Relaxed point defects in Zr4CuC2 (P63/mmc)

Each is one defect in a periodic cell, named by the atoms that it adds and removes. Nearby atoms may have rearranged, and its site needn't be the most stable one. Unless it was free, the lattice is the bulk crystal's, which may come from another functional.

One C vacancy (C27Cu14Zr56), relaxed in r2SCAN:
97
Lattice="1.6682 8.6683 0 -8.3411 -2.8894 0 -3.3364 -11.5577 24.0191" pbc="T T T"
Zr -1.616 -0.858 1.382
Zr -5.003 -0.819 1.415
Zr -3.349 2.056 1.431
Zr -0.007 2.076 1.375
Zr -4.97 4.874 1.406
Zr -1.659 4.931 1.434
Zr -6.656 2.024 1.487
C -3.321 -1.802 2.613
C -1.641 1.09 2.593
C -5.015 1.085 2.737
C -6.616 3.962 2.71
C -3.336 3.97 2.743
C 0.007 3.978 2.694
Zr -8.33 -2.778 3.87
Zr -3.29 0.108 3.856
Zr -1.666 2.998 3.925
Zr 0.028 5.958 3.916
Zr -4.934 -2.753 3.963
Zr -4.95 2.989 4.014
Zr -6.739 0.21 4.143
Cu -3.244 -2.331 6.031
Cu -6.61 -2.206 5.957
Cu -4.837 -0.528 5.974
Cu -1.648 -0.502 5.953
Cu -3.213 1.713 6.007
Cu -0.429 1.708 5.987
Cu -0.266 4.145 5.993
Zr -6.735 -0.145 8.005
Zr -4.972 2.705 7.988
Zr -8.324 -3.014 8.085
Zr -4.996 -2.995 8.056
Zr -1.657 -2.963 8.112
Zr -3.314 -0.145 8.125
Zr -1.672 2.751 8.073
C -8.295 -4.946 9.287
C -5.021 -4.95 9.258
C -6.668 -2.037 9.33
C -5.02 0.841 9.291
C -0.015 3.739 9.343
C -3.338 -2.051 9.388
C -1.649 0.838 9.373
Zr -8.328 -6.867 10.549
Zr -6.657 -3.994 10.549
Zr -3.357 -3.978 10.582
Zr -8.331 -1.081 10.584
Zr -5.024 -1.067 10.576
Zr -1.639 -1.086 10.619
Zr -3.341 1.81 10.576
Zr -6.669 -7.787 13.413
Zr -8.381 -4.886 13.448
Zr -5.006 -4.891 13.41
Zr -1.681 -4.886 13.398
Zr -6.662 -2.027 13.401
Zr -3.319 -1.976 13.486
Zr -1.682 0.848 13.451
C -10.003 -9.739 14.613
C -8.377 -6.821 14.652
C -5.013 -6.819 14.673
C -6.671 -3.938 14.656
C -3.341 -3.914 14.675
C -4.982 -1.02 14.692
C -1.687 -1.051 14.799
Zr -8.351 -8.754 15.853
Zr -6.698 -5.873 15.903
Zr -3.312 -5.847 15.886
Zr -5.041 -2.94 15.943
Zr -8.313 -2.978 15.974
Zr -1.692 -3.04 16.018
Zr -5.008 -8.656 16.055
Cu -8.557 -10.292 18.034
Cu -9.818 -8.03 18.013
Cu -7.087 -7.724 18.01
Cu -2.947 -7.459 18.021
Cu -5.067 -6.282 18.025
Cu -6.427 -4.053 18.009
Cu -3.628 -4.01 18.014
Zr -4.996 -8.511 19.984
Zr -1.681 -2.895 20.014
Zr -9.968 -11.508 20.079
Zr -6.69 -5.738 20.137
Zr -5.031 -2.789 20.065
Zr -8.343 -8.616 20.185
Zr -3.303 -5.715 20.152
C -3.339 -9.576 21.251
C -6.644 -9.543 21.344
C -3.333 -3.765 21.343
C -9.993 -9.593 21.435
C -8.371 -6.67 21.372
C -5.002 -6.675 21.371
C -6.659 -3.791 21.376
Zr -4.979 -10.496 22.537
Zr -8.314 -10.545 22.638
Zr -3.342 -7.669 22.598
Zr -10.012 -7.631 22.635
Zr -6.66 -7.636 22.623
Zr -8.368 -4.745 22.619
Zr -4.997 -4.729 22.608
